Relaxed crystal structures

ZrMoAl (Imma), relaxed in r2SCAN:
{"group": "Imma", "cell": {"a": 5.39, "b": 5.252, "c": 7.584}, "sites": [["Zr", "4e", 0, 0.25, 0.3684], ["Mo", "4a", 0, 0, 0], ["Al", "4d", 0.25, 0.25, 0.75]]}
